Relaxed point defects in BaSrAu4O8 (I-4)

Each is one defect in a periodic cell, named by the atoms that it adds and removes. Nearby atoms may have rearranged, and its site needn't be the most stable one. Unless it was free, the lattice is the bulk crystal's, which may come from another functional.

One Ba vacancy (Au20Ba4O40Sr5, charge -1, atomic moments summing to 0.9 μB), loosely relaxed in r2SCAN:
69
Lattice="0 0 -10.2397 9.5097 3.1699 -5.1199 3.1699 -9.5097 -5.1199" pbc="T T T"
Au 11.081 -6.365 -19.202
O 10.515 -4.614 -18.381
Au 9.547 -4.733 -16.627
Au 9.449 -1.593 -16.64
O 7.726 -2.275 -15.862
O 11.21 -3.975 -15.844
Ba 6.347 -6.37 -15.352
O 4.06 -7.777 -14.857
O 8.62 -4.904 -14.861
O 8.614 1.439 -14.867
O 10.33 -1.39 -14.845
Au 7.926 -3.191 -14.08
Au 4.755 -3.148 -14.08
Au 11.066 -3.093 -14.065
O 7.423 -7.803 -13.278
O 5.322 -4.899 -13.263
O 7.357 -1.437 -13.264
O 11.653 -4.81 -13.246
Sr 9.636 -6.322 -12.9
Sr 3.184 -6.473 -12.7
Sr 9.491 0.126 -12.712
O 4.704 -8.482 -12.366
O 7.967 2.134 -12.373
O 1.71 -4.254 -12.332
O 8.072 -4.188 -12.346
O 4.605 -2.152 -12.346
O 10.97 -2.091 -12.329
Au 6.422 -7.897 -11.545
Au 6.32 -4.757 -11.528
Au 6.36 -1.587 -11.533
Au 6.258 1.551 -11.541
O 8.126 -7.161 -10.765
O 1.729 -0.892 -10.752
O 8.069 -0.887 -10.752
O 4.556 0.82 -10.76
O 4.606 -5.451 -10.746
O 10.944 -5.446 -10.748
Ba 3.138 -3.183 -10.254
Ba 9.535 -3.161 -10.255
O 5.543 -8.041 -9.767
O 5.444 -1.784 -9.75
O 7.137 1.701 -9.762
O 7.237 -4.562 -9.746
Au 4.777 -6.383 -8.981
Au 7.917 -6.285 -8.969
Au 4.764 -0.061 -8.969
Au 1.597 0.026 -8.962
Au 7.905 0.041 -8.983
O 4.185 -4.631 -8.157
O 8.492 -1.714 -8.163
O 2.16 -1.729 -8.145
Sr 6.342 -3.174 -7.685
O 4.897 -7.348 -7.225
O 7.793 -5.326 -7.207
O 4.871 -1.022 -7.212
O 7.777 1.005 -7.227
Au 3.143 -7.914 -6.408
Au 3.228 -4.755 -6.4
Au 3.122 -1.613 -6.387
Au 9.532 1.57 -6.413
O 4.949 -4.066 -5.623
O 1.461 -2.377 -5.606
Ba 6.323 0.024 -5.119
O 2.349 -4.952 -4.607
O 4.051 -1.439 -4.619
Au 1.617 -3.251 -3.826
O 1.035 -1.541 -3
O 5.257 1.456 -3.039
Sr 3.04 -0.009 -2.663

One Au vacancy (Au19Ba5O40Sr5, charge -3), loosely relaxed in r2SCAN:
69
Lattice="0 0 -10.2397 9.5097 3.1699 -5.1199 3.1699 -9.5097 -5.1199" pbc="T T T"
Au 11.12 -6.436 -19.204
O 10.564 -4.68 -18.397
Au 9.568 -4.757 -16.665
Au 9.481 -1.563 -16.62
O 11.295 -4.063 -15.903
O 7.778 -2.283 -15.87
Ba 6.131 -6.154 -15.483
O 4.026 -7.793 -14.884
O 8.612 -4.929 -14.893
O 8.66 1.366 -14.862
O 10.374 -1.42 -14.842
Au 7.935 -3.203 -14.09
Au 11.013 -3.164 -14.08
Au 4.796 -3.057 -14.062
O 7.291 -7.713 -13.308
O 11.605 -4.925 -13.285
O 5.325 -4.847 -13.276
O 7.345 -1.449 -13.253
Sr 3.146 -6.292 -12.819
Sr 9.465 -6.308 -12.823
Sr 9.602 -0.129 -12.737
O 4.598 -8.49 -12.35
O 10.662 -2.304 -12.378
O 8.066 -4.187 -12.35
O 8.064 2.083 -12.34
O 1.74 -4.104 -12.212
O 4.568 -2.135 -12.246
Au 6.356 -7.935 -11.54
Au 6.326 -4.771 -11.547
Au 6.347 -1.548 -11.501
Au 6.282 1.583 -11.53
O 8.087 -7.25 -10.771
O 4.628 -5.53 -10.804
O 10.91 -5.515 -10.743
O 1.777 -0.917 -10.724
O 8.074 -0.848 -10.727
O 4.542 0.97 -10.745
Ba 9.604 -3.114 -10.237
Ba 3.236 -3.262 -10.107
O 5.473 -8.197 -9.759
O 7.285 -4.61 -9.788
O 5.453 -1.676 -9.715
O 7.184 1.778 -9.741
Au 4.795 -6.396 -9.008
Au 7.926 -6.322 -8.988
Au 1.568 0.017 -8.96
Au 4.724 0.041 -8.97
Au 7.906 0.071 -8.95
O 4.424 -4.639 -8.244
O 2.137 -1.734 -8.12
O 8.48 -1.667 -8.126
Sr 6.283 -3.184 -7.658
O 4.847 -7.393 -7.253
O 7.813 -5.332 -7.25
O 4.861 -0.956 -7.227
O 7.792 1.078 -7.218
Au 3.093 -7.938 -6.426
Au 3.144 -1.635 -6.38
Au 9.566 1.612 -6.408
O 5.201 -3.757 -5.593
O 1.458 -2.375 -5.586
Ba 0.016 -0.024 -5.131
Ba 6.352 -0.035 -5.132
O 4.048 -1.364 -4.597
O 2.228 -5.004 -4.399
Au 1.637 -3.249 -3.768
O 1.034 -1.402 -3.031
O 5.315 1.427 -3.044
Sr 3.148 -0.016 -2.549

One Au vacancy (Au19Ba5O40Sr5, charge -2, atomic moments summing to 0.9 μB), loosely relaxed in r2SCAN:
69
Lattice="0 0 -10.2397 9.5097 3.1699 -5.1199 3.1699 -9.5097 -5.1199" pbc="T T T"
Au 11.122 -6.427 -19.203
O 10.563 -4.672 -18.391
Au 9.569 -4.754 -16.659
Au 9.479 -1.569 -16.624
O 11.293 -4.059 -15.89
O 7.772 -2.282 -15.868
Ba 6.196 -6.221 -15.44
O 4.032 -7.787 -14.877
O 8.623 -4.924 -14.885
O 8.661 1.377 -14.867
O 10.376 -1.423 -14.846
Au 7.934 -3.204 -14.089
Au 11.024 -3.161 -14.078
Au 4.774 -3.078 -14.079
O 7.302 -7.736 -13.292
O 5.317 -4.853 -13.275
O 11.617 -4.915 -13.277
O 7.338 -1.452 -13.263
Sr 3.15 -6.309 -12.811
Sr 9.475 -6.316 -12.817
Sr 9.577 -0.103 -12.753
O 10.683 -2.293 -12.376
O 4.599 -8.489 -12.346
O 8.058 -4.187 -12.349
O 4.575 -2.147 -12.284
O 8.059 2.087 -12.342
O 1.735 -4.124 -12.236
Au 6.351 -7.924 -11.532
Au 6.318 -4.768 -11.541
Au 6.348 -1.559 -11.513
Au 6.283 1.577 -11.529
O 8.078 -7.236 -10.763
O 4.619 -5.509 -10.775
O 10.917 -5.506 -10.741
O 1.775 -0.912 -10.728
O 8.064 -0.859 -10.734
O 4.547 0.948 -10.744
Ba 9.589 -3.128 -10.237
Ba 9.517 3.141 -10.248
Ba 3.21 -3.234 -10.137
O 7.265 -4.601 -9.777
O 5.45 -8.148 -9.75
O 5.45 -1.692 -9.728
O 7.183 1.77 -9.741
Au 4.792 -6.374 -8.969
Au 7.921 -6.313 -8.982
Au 1.57 0.02 -8.959
Au 4.732 0.023 -8.968
Au 7.909 0.065 -8.956
O 4.4 -4.618 -8.206
O 2.133 -1.733 -8.124
O 8.492 -1.673 -8.135
Sr 6.326 -3.16 -7.679
O 4.857 -7.38 -7.231
O 7.813 -5.324 -7.241
O 4.859 -0.973 -7.227
O 7.798 1.07 -7.224
Au 3.099 -7.932 -6.416
Au 3.138 -1.637 -6.387
Au 9.568 1.607 -6.412
O 5.2 -3.785 -5.607
O 1.449 -2.374 -5.597
Ba 6.351 -0.012 -5.136
O 4.047 -1.376 -4.609
O 2.245 -4.992 -4.43
Au 1.634 -3.25 -3.789
O 1.044 -1.425 -3.035
O 5.311 1.438 -3.042
Sr 3.149 -0.008 -2.553

One interstitial O atom (Au20Ba5O41Sr5, charge -2), relaxed in r2SCAN:
71
Lattice="0 0 -10.2397 9.5097 3.1699 -5.1199 3.1699 -9.5097 -5.1199" pbc="T T T"
Au 11.024 -6.316 -19.132
O 10.383 -4.569 -18.353
Au 9.287 -1.495 -16.669
Au 9.423 -4.8 -16.622
O 7.611 -2.324 -15.906
O 11.217 -4.603 -15.835
Ba 6.219 -6.306 -15.336
O 9.749 -0.856 -14.895
O 3.955 -7.688 -14.776
O 8.528 -4.953 -14.836
O 8.57 1.532 -14.823
Au 11.339 -3.449 -14.217
Au 7.916 -3.183 -14.101
Au 4.703 -3.108 -14.039
O 7.292 -7.765 -13.252
O 5.279 -4.856 -13.219
O 7.313 -1.449 -13.248
O 11.513 -5.131 -13.098
Sr 9.429 -6.359 -12.783
Sr 9.482 0.018 -12.823
Sr 3.024 -6.271 -12.595
O 11.13 -2.231 -12.557
O 1.559 -4.089 -12.364
O 8.12 -4.119 -12.357
O 4.585 -8.442 -12.269
O 4.559 -2.137 -12.289
O 7.999 2.14 -12.298
Au 6.354 -7.904 -11.484
Au 6.372 -4.728 -11.517
Au 6.324 -1.566 -11.51
Au 6.243 1.585 -11.491
O 8.044 -0.847 -10.771
O 8.082 -7.22 -10.711
O 4.727 -5.424 -10.68
O 10.827 -5.442 -10.662
O 1.678 -0.772 -10.707
O 4.517 0.905 -10.714
O 2.237 -5.387 -10.499
Ba 9.562 -3.102 -10.326
Ba 3.022 -3.134 -10.183
O 7.308 -4.548 -9.752
O 5.472 -8.116 -9.696
O 5.427 -1.716 -9.716
O 7.158 1.75 -9.71
Au 7.874 0.016 -8.968
Au 4.813 -6.382 -8.916
Au 7.88 -6.279 -8.939
Au 4.725 -0.005 -8.937
Au 1.514 0.114 -8.909
O 8.456 -1.787 -8.264
O 4.294 -4.616 -8.12
O 2.131 -1.637 -8.129
Sr 6.328 -3.128 -7.708
O 4.811 -7.427 -7.176
O 7.652 -5.272 -7.214
O 4.898 -0.959 -7.185
O 7.756 1.015 -7.209
Au 3.232 -4.739 -6.44
Au 3.138 -1.56 -6.4
Au 9.494 1.64 -6.369
Au 3.046 -7.977 -6.321
O 1.44 -2.341 -5.697
O 4.899 -3.977 -5.593
Ba 0.064 -0.156 -5.06
Ba 6.38 0.011 -5.065
O 2.278 -4.901 -4.658
O 4.022 -1.391 -4.593
Au 1.546 -3.191 -3.869
O 1.024 -1.452 -2.975
O 5.241 1.465 -2.99
Sr 3.136 0.004 -2.513

One interstitial O atom (Au20Ba5O41Sr5, charge -1, atomic moments summing to 0.9 μB), loosely relaxed in r2SCAN:
71
Lattice="0 0 -10.2397 9.5097 3.1699 -5.1199 3.1699 -9.5097 -5.1199" pbc="T T T"
Au 11.048 -6.359 -19.139
O 10.436 -4.61 -18.349
Au 9.282 -1.485 -16.708
Au 9.468 -4.796 -16.616
O 7.628 -2.299 -15.898
O 11.268 -4.515 -15.833
Ba 6.231 -6.302 -15.333
O 9.92 -0.897 -14.965
O 3.958 -7.682 -14.774
O 8.56 -4.941 -14.836
O 8.579 1.478 -14.84
Au 11.319 -3.473 -14.13
Au 7.91 -3.187 -14.103
Au 4.697 -3.099 -14.051
O 7.284 -7.769 -13.251
O 7.336 -1.44 -13.273
O 5.247 -4.851 -13.22
O 11.55 -5.173 -13.104
Sr 9.428 -6.378 -12.782
Sr 9.504 0.007 -12.813
Sr 3.019 -6.267 -12.58
O 11.087 -2.269 -12.492
O 1.562 -4.113 -12.379
O 8.061 -4.148 -12.357
O 4.575 -8.443 -12.277
O 4.589 -2.1 -12.316
O 8.015 2.113 -12.305
Au 6.337 -7.897 -11.488
Au 6.316 -4.732 -11.516
Au 6.355 -1.543 -11.53
Au 6.252 1.584 -11.496
O 8.072 -0.845 -10.778
O 8.058 -7.202 -10.715
O 10.848 -5.469 -10.66
O 4.658 -5.432 -10.682
O 1.677 -0.77 -10.717
O 4.523 0.919 -10.72
O 2.058 -5.251 -10.27
Ba 9.535 -3.148 -10.302
Ba 3.12 -3.044 -10.216
O 7.25 -4.554 -9.751
O 5.453 -8.103 -9.701
O 5.472 -1.692 -9.731
O 7.165 1.748 -9.716
Au 7.88 0.02 -8.978
Au 4.791 -6.377 -8.913
Au 7.876 -6.271 -8.939
Au 4.733 0.005 -8.948
Au 1.511 0.113 -8.914
O 8.428 -1.787 -8.26
O 4.263 -4.617 -8.111
O 2.126 -1.645 -8.142
Sr 6.312 -3.139 -7.695
O 4.816 -7.409 -7.173
O 7.698 -5.261 -7.209
O 4.882 -0.967 -7.203
O 7.759 1 -7.214
Au 3.211 -4.752 -6.423
Au 3.131 -1.569 -6.412
Au 9.501 1.63 -6.384
Au 3.061 -7.986 -6.314
O 1.44 -2.354 -5.693
O 4.877 -3.985 -5.596
Ba 0.061 -0.165 -5.074
Ba 6.324 0.024 -5.082
O 2.257 -4.919 -4.65
O 4.01 -1.391 -4.61
Au 1.552 -3.203 -3.876
O 1.037 -1.465 -2.985
O 5.253 1.479 -2.997
Sr 3.133 0.028 -2.528

One interstitial Ba atom (Au20Ba6O40Sr5, charge +2), loosely relaxed in r2SCAN:
71
Lattice="0 0 -10.2397 9.5097 3.1699 -5.1199 3.1699 -9.5097 -5.1199" pbc="T T T"
O 10.517 -4.747 -18.387
Sr 12.115 -6.081 -16.929
Au 9.433 -4.71 -16.666
Au 9.421 -1.528 -16.719
O 7.726 -2.24 -15.922
O 11.185 -4.13 -15.825
Ba 6.282 -6.257 -15.418
O 8.55 1.408 -15.08
O 10.389 -1.362 -14.975
O 4.057 -7.744 -14.876
O 8.557 -4.849 -14.89
Au 7.918 -3.118 -14.125
Au 4.761 -3.033 -14.108
Au 11.03 -3.046 -14.126
O 7.38 -7.719 -13.275
O 5.474 -4.746 -13.329
O 7.344 -1.374 -13.329
O 11.446 -4.707 -13.142
Sr 9.424 -6.239 -12.867
Ba 3.246 -6.124 -12.876
Sr 9.536 -0.063 -12.902
O 7.82 1.743 -12.82
O 1.672 -4.153 -12.385
O 8.097 -4.059 -12.366
O 10.958 -2.043 -12.417
O 4.722 -8.44 -12.315
O 4.673 -2.119 -12.329
Au 6.414 -1.491 -11.559
Au 6.268 1.583 -11.627
Au 6.448 -7.819 -11.524
Au 6.37 -4.647 -11.539
O 8.134 -7.092 -10.765
O 10.816 -5.318 -10.801
O 8.138 -0.774 -10.843
O 4.68 -5.346 -10.725
O 1.817 -0.837 -10.667
O 4.624 1.05 -10.649
Ba 3.206 -3.111 -10.244
Ba 9.458 -3.072 -10.244
O 7.518 1.923 -10.041
O 5.512 -1.648 -9.767
O 5.559 -7.978 -9.747
O 7.224 -4.495 -9.741
Au 10.896 -6.465 -9.223
Au 8.016 0.196 -9.103
Au 4.804 -6.289 -8.966
Au 7.873 -6.218 -8.977
Au 1.626 0.086 -8.951
Au 4.816 0.043 -8.94
O 4.223 -4.542 -8.178
O 8.401 -1.564 -8.203
O 2.124 -1.659 -8.122
Sr 6.318 -3.071 -7.715
O 7.959 1.267 -7.416
O 4.809 -7.419 -7.282
O 7.694 -5.252 -7.237
O 4.864 -1.005 -7.235
Au 3.19 -4.633 -6.483
Au 3.054 -7.82 -6.36
Au 3.1 -1.498 -6.383
Au 9.677 1.6 -6.405
O 4.883 -3.94 -5.657
O 1.358 -2.06 -5.564
Ba 6.294 0.033 -5.205
O 2.185 -4.842 -4.783
O 4.002 -1.326 -4.597
Ba 0.374 0.096 -4.004
Au 1.64 -3.168 -3.878
O 5.188 1.506 -3.065
O 1.523 -1.574 -2.735
Sr 3.395 0.031 -2.389

One interstitial Sr atom (Au20Ba5O40Sr6, charge +2), loosely relaxed in r2SCAN:
71
Lattice="0 0 -10.2397 9.5097 3.1699 -5.1199 3.1699 -9.5097 -5.1199" pbc="T T T"
Au 11.077 -6.345 -19.169
O 10.507 -4.609 -18.374
Au 9.571 -1.781 -16.89
Au 9.524 -4.806 -16.651
O 11.255 -4.18 -15.868
O 7.876 -2.197 -15.831
Ba 6.292 -6.377 -15.382
O 10.813 -1.639 -15.331
O 8.633 -5.02 -14.877
O 8.477 1.501 -14.942
O 4.031 -7.78 -14.817
Au 11.101 -3.173 -14.156
Sr 9.134 -0.575 -14.229
Au 7.892 -3.328 -14.13
Au 4.731 -3.179 -14.12
O 7.322 -7.834 -13.281
O 5.242 -4.941 -13.301
O 7.217 -1.589 -13.33
O 11.475 -4.828 -13.117
Sr 3.186 -6.424 -12.786
Sr 9.454 -6.392 -12.827
O 1.768 -4.351 -12.569
O 10.849 -1.881 -12.59
O 7.976 -4.3 -12.399
O 4.581 -2.186 -12.386
O 8.105 2.116 -12.336
O 4.58 -8.538 -12.247
Sr 9.719 0.322 -11.673
Au 6.23 -4.812 -11.555
Au 6.308 -1.64 -11.562
Au 6.347 -7.912 -11.522
Au 6.333 1.561 -11.546
O 8.051 -7.144 -10.785
O 4.603 0.895 -10.772
O 4.541 -5.494 -10.747
O 10.887 -5.47 -10.7
O 7.997 -0.994 -10.734
O 1.708 -0.873 -10.655
Ba 9.46 -3.269 -10.323
Ba 3.246 -3.101 -10.28
Ba 3.153 -9.329 -9.981
O 7.143 -4.604 -9.771
O 5.479 -1.755 -9.77
O 7.296 1.701 -9.783
O 5.512 -8.062 -9.705
Au 4.745 -6.368 -8.956
Au 7.892 -6.286 -8.976
Au 4.76 -0.048 -9.013
Au 7.886 -0.026 -8.971
Au 1.516 0.014 -8.881
O 4.179 -4.594 -8.215
O 8.395 -1.813 -8.231
O 2.062 -1.736 -8.037
Sr 6.323 -3.229 -7.703
O 4.942 -1.103 -7.332
O 7.831 1.007 -7.26
O 4.819 -7.363 -7.208
O 7.772 -5.326 -7.228
Au 3.113 -4.629 -6.538
Au 3.247 -1.509 -6.387
Au 9.541 1.636 -6.388
Au 3.077 -7.903 -6.338
O 4.84 -4.096 -5.667
O 1.662 -1.738 -5.261
Ba 6.17 0.103 -5.278
O 2.041 -4.731 -4.869
O 4.203 -1.41 -4.639
Au 1.682 -3.083 -3.806
O 5.349 1.479 -3.056
O 1.156 -1.406 -2.865
Sr 3.223 0.05 -2.552

One interstitial Sr atom (Au20Ba5O40Sr6, charge +1, atomic moments summing to 0.9 μB), loosely relaxed in r2SCAN:
71
Lattice="0 0 -10.2397 9.5097 3.1699 -5.1199 3.1699 -9.5097 -5.1199" pbc="T T T"
Au 11.08 -6.352 -19.174
O 10.511 -4.61 -18.396
Au 9.579 -1.768 -16.936
Au 9.528 -4.817 -16.662
O 11.258 -4.181 -15.884
O 7.861 -2.217 -15.862
Ba 6.297 -6.365 -15.367
O 10.813 -1.65 -15.335
O 8.642 -5.04 -14.885
O 8.488 1.481 -14.934
O 4.039 -7.774 -14.802
Sr 9.125 -0.627 -14.243
Au 7.856 -3.341 -14.13
Au 4.727 -3.179 -14.116
Au 11.111 -3.18 -14.143
O 7.323 -7.834 -13.274
O 5.24 -4.938 -13.284
O 7.178 -1.564 -13.34
O 11.496 -4.857 -13.106
Sr 3.166 -6.411 -12.773
Sr 9.448 -6.374 -12.829
O 1.838 -4.296 -12.555
O 10.85 -1.858 -12.573
O 7.977 -4.319 -12.361
O 4.563 -2.183 -12.383
O 8.099 2.116 -12.335
O 4.576 -8.534 -12.243
Sr 9.728 0.327 -11.698
Au 6.291 -1.625 -11.568
Au 6.345 -7.916 -11.517
Au 6.23 -4.821 -11.531
Au 6.325 1.565 -11.546
O 8.054 -7.161 -10.781
O 7.989 -0.969 -10.765
O 4.595 0.897 -10.768
O 4.528 -5.507 -10.736
O 10.886 -5.474 -10.699
O 1.711 -0.877 -10.648
Ba 9.457 -3.257 -10.337
Ba 3.244 -3.12 -10.277
Ba 3.132 -9.33 -9.983
O 7.146 -4.611 -9.753
O 5.471 -1.755 -9.766
O 7.274 1.73 -9.783
O 5.505 -8.073 -9.7
Au 7.89 -6.299 -8.974
Au 4.76 -0.049 -9.009
Au 7.882 -0.009 -8.996
Au 4.746 -6.374 -8.945
Au 1.518 0.017 -8.876
O 8.379 -1.805 -8.289
O 4.195 -4.596 -8.202
O 2.068 -1.734 -8.039
Sr 6.351 -3.221 -7.687
O 4.945 -1.107 -7.331
O 7.833 1.02 -7.272
O 4.827 -7.368 -7.193
O 7.758 -5.347 -7.225
Au 3.119 -4.619 -6.527
Au 3.248 -1.506 -6.389
Au 9.544 1.63 -6.387
Au 3.083 -7.913 -6.326
O 4.856 -4.095 -5.664
O 1.653 -1.719 -5.277
Ba 6.189 0.084 -5.286
O 2.052 -4.721 -4.857
O 4.201 -1.405 -4.638
Au 1.704 -3.061 -3.806
O 5.348 1.462 -3.062
O 1.156 -1.385 -2.868
Sr 3.224 0.049 -2.55

One interstitial Au atom (Au21Ba5O40Sr5, charge +3), relaxed in r2SCAN:
71
Lattice="0 0 -10.2397 9.5097 3.1699 -5.1199 3.1699 -9.5097 -5.1199" pbc="T T T"
Au 11.19 -6.291 -19.156
O 10.477 -4.593 -18.373
Au 9.486 -1.589 -16.678
Au 9.558 -4.763 -16.614
O 11.266 -4.061 -15.852
O 7.92 -2.583 -15.891
Ba 6.372 -6.385 -15.345
O 10.36 -1.448 -14.888
O 4.05 -7.744 -14.846
O 8.717 -5.021 -14.807
O 8.864 1.552 -14.82
Au 11.08 -3.136 -14.089
Au 8.03 -3.336 -14.001
Au 4.533 -3.341 -13.9
O 7.343 -1.556 -13.289
O 7.405 -7.781 -13.238
O 5.247 -5.027 -13.172
O 11.681 -4.854 -13.247
Sr 3.115 -6.375 -12.771
Sr 9.565 -6.31 -12.833
Sr 9.496 0.002 -12.79
O 10.912 -2.138 -12.377
O 4.645 -8.497 -12.323
O 8.034 -4.276 -12.276
O 1.695 -4.139 -12.338
O 4.55 -2.194 -12.269
O 8.072 2.171 -12.331
Au 6.37 -7.876 -11.52
Au 6.256 -4.795 -11.482
Au 6.339 -1.598 -11.543
Au 6.32 1.62 -11.5
O 8.037 -0.865 -10.769
O 1.844 -0.785 -10.756
O 8.005 -7.02 -10.747
O 4.547 -5.45 -10.683
O 10.967 -5.432 -10.712
O 4.639 0.865 -10.729
Ba 9.493 -3.165 -10.259
Ba 3.198 -9.498 -10.226
Ba 3.109 -3.167 -10.203
O 7.207 -4.542 -9.752
O 5.446 -1.72 -9.759
O 5.481 -8.058 -9.737
O 7.253 1.753 -9.748
Au 7.934 0.05 -8.976
Au 1.614 0.077 -8.959
Au 4.754 -6.377 -8.928
Au 7.87 -6.211 -8.914
Au 4.788 -0.011 -8.944
O 8.462 -1.699 -8.152
O 4.15 -4.648 -8.092
O 2.129 -1.675 -8.144
Sr 6.31 -3.256 -7.947
O 4.901 -7.371 -7.208
O 7.783 -5.256 -7.173
O 4.829 -0.914 -7.154
O 7.917 1.077 -7.245
Au 3.156 -7.912 -6.39
Au 3.116 -4.793 -6.383
Au 3.081 -1.617 -6.417
Au 9.666 1.671 -6.425
O 1.383 -2.337 -5.655
O 4.767 -4.252 -5.465
Au 6.029 -2.009 -5.341
Ba 6.511 0.71 -5.061
O 4.097 -1.567 -4.666
O 2.204 -4.948 -4.613
Au 1.555 -3.207 -3.86
O 1.095 -1.426 -3.06
O 5.256 1.569 -2.958
Sr 3.206 0.023 -2.544

One interstitial Au atom (Au21Ba5O40Sr5, charge +1), loosely relaxed in r2SCAN:
71
Lattice="0 0 -10.2397 9.5097 3.1699 -5.1199 3.1699 -9.5097 -5.1199" pbc="T T T"
Au 11.127 -6.403 -19.174
O 10.546 -4.644 -18.381
Au 9.578 -1.604 -16.674
Au 9.591 -4.752 -16.628
O 11.319 -4.048 -15.88
O 7.99 -2.098 -15.61
Ba 6.383 -6.361 -15.302
O 10.479 -1.426 -14.9
O 4.046 -7.727 -14.835
O 8.76 -4.938 -14.799
O 8.638 1.39 -14.837
Au 11.141 -3.139 -14.108
Au 8.16 -3.226 -13.9
Au 4.527 -3.118 -13.908
O 7.361 -7.747 -13.199
O 5.242 -4.854 -13.183
O 11.671 -4.882 -13.245
O 7.446 -1.491 -13.173
O 5.321 1.416 -13.201
Sr 3.177 -6.363 -12.794
Sr 9.575 -6.406 -12.764
Sr 9.506 0.026 -12.795
O 1.762 -4.211 -12.406
O 10.917 -2.134 -12.398
O 4.621 -8.467 -12.304
O 8.119 -4.334 -12.281
O 4.561 -2.011 -12.288
O 8.061 2.125 -12.305
Au 6.366 -7.903 -11.475
Au 6.321 -4.81 -11.518
Au 6.355 -1.529 -11.521
Au 6.313 1.568 -11.473
O 8.101 -7.265 -10.707
O 10.962 -5.513 -10.726
O 4.599 -5.402 -10.694
O 8.072 -0.938 -10.688
O 1.716 -0.816 -10.734
O 4.574 0.934 -10.71
Ba 9.587 -3.213 -10.264
Ba 3.087 -3.124 -10.277
Ba 9.508 3.169 -10.217
O 7.378 -4.705 -9.831
O 5.288 -1.626 -9.842
O 5.449 -8.056 -9.696
O 7.231 1.715 -9.692
Au 7.969 -6.366 -8.925
Au 4.77 -6.33 -8.925
Au 4.711 0.036 -8.93
Au 7.908 -0.009 -8.919
Au 1.56 0.068 -8.937
Sr 6.327 -3.164 -8.413
O 2.139 -1.694 -8.15
O 4.18 -4.569 -8.129
O 8.489 -1.77 -8.118
O 4.88 -7.29 -7.172
O 7.838 -5.325 -7.207
O 4.841 -1.009 -7.215
O 7.799 0.951 -7.166
Au 3.142 -7.92 -6.378
Au 3.102 -4.732 -6.44
Au 3.09 -1.587 -6.392
Au 9.537 1.586 -6.381
Au 6.345 -3.16 -5.71
O 1.36 -2.285 -5.642
O 4.696 -4.232 -5.387
Ba 6.292 0.027 -5.064
O 2.21 -4.912 -4.665
O 3.922 -1.406 -4.561
Au 1.542 -3.198 -3.872
O 1.008 -1.457 -3.005
Sr 3.106 0.071 -2.529

One interstitial Au atom (Au21Ba5O40Sr5, charge +2, atomic moments summing to 0.9 μB), loosely relaxed in r2SCAN:
71
Lattice="0 0 -10.2397 9.5097 3.1699 -5.1199 3.1699 -9.5097 -5.1199" pbc="T T T"
Au 11.19 -6.293 -19.155
O 10.48 -4.594 -18.375
Au 9.495 -1.586 -16.674
Au 9.558 -4.762 -16.617
O 11.271 -4.061 -15.856
O 7.931 -2.575 -15.887
Ba 6.368 -6.384 -15.345
O 10.363 -1.437 -14.878
O 4.048 -7.736 -14.843
O 8.714 -5.019 -14.81
O 8.867 1.552 -14.821
Au 11.085 -3.134 -14.09
Au 8.038 -3.331 -13.999
Au 4.53 -3.337 -13.9
O 11.677 -4.863 -13.254
O 7.365 -1.547 -13.278
O 7.403 -7.776 -13.24
O 5.245 -5.026 -13.174
Sr 3.119 -6.38 -12.767
Sr 9.566 -6.313 -12.842
Sr 9.499 0.001 -12.789
O 10.906 -2.138 -12.373
O 4.635 -8.495 -12.318
O 8.035 -4.281 -12.277
O 1.705 -4.135 -12.334
O 4.55 -2.188 -12.269
O 8.079 2.166 -12.329
Au 6.368 -7.878 -11.521
Au 6.253 -4.794 -11.483
Au 6.342 -1.595 -11.542
Au 6.318 1.62 -11.505
O 8.008 -7.02 -10.752
O 8.04 -0.868 -10.764
O 1.848 -0.785 -10.756
O 4.544 -5.446 -10.682
O 10.959 -5.44 -10.715
O 4.63 0.873 -10.736
Ba 9.493 -3.173 -10.26
Ba 3.194 -9.498 -10.223
Ba 3.109 -3.166 -10.197
O 7.203 -4.54 -9.753
O 5.441 -1.723 -9.762
O 5.482 -8.065 -9.733
O 7.246 1.757 -9.746
Au 4.779 -0.01 -8.95
Au 7.93 0.048 -8.975
Au 1.613 0.082 -8.957
Au 4.751 -6.381 -8.925
Au 7.868 -6.213 -8.915
O 8.467 -1.707 -8.152
O 4.15 -4.645 -8.089
O 2.121 -1.68 -8.144
Sr 6.311 -3.247 -7.955
O 4.905 -7.375 -7.202
O 7.777 -5.255 -7.173
O 4.827 -0.94 -7.172
O 7.919 1.083 -7.248
Au 3.151 -7.914 -6.391
Au 3.115 -4.799 -6.379
Au 3.078 -1.619 -6.418
Au 9.67 1.672 -6.426
O 1.377 -2.341 -5.651
O 4.765 -4.252 -5.46
Au 6.036 -2.009 -5.344
Ba 6.516 0.717 -5.066
O 4.098 -1.561 -4.665
O 2.199 -4.955 -4.606
Au 1.555 -3.211 -3.857
O 1.103 -1.425 -3.059
O 5.256 1.56 -2.967
Sr 3.204 0.034 -2.543
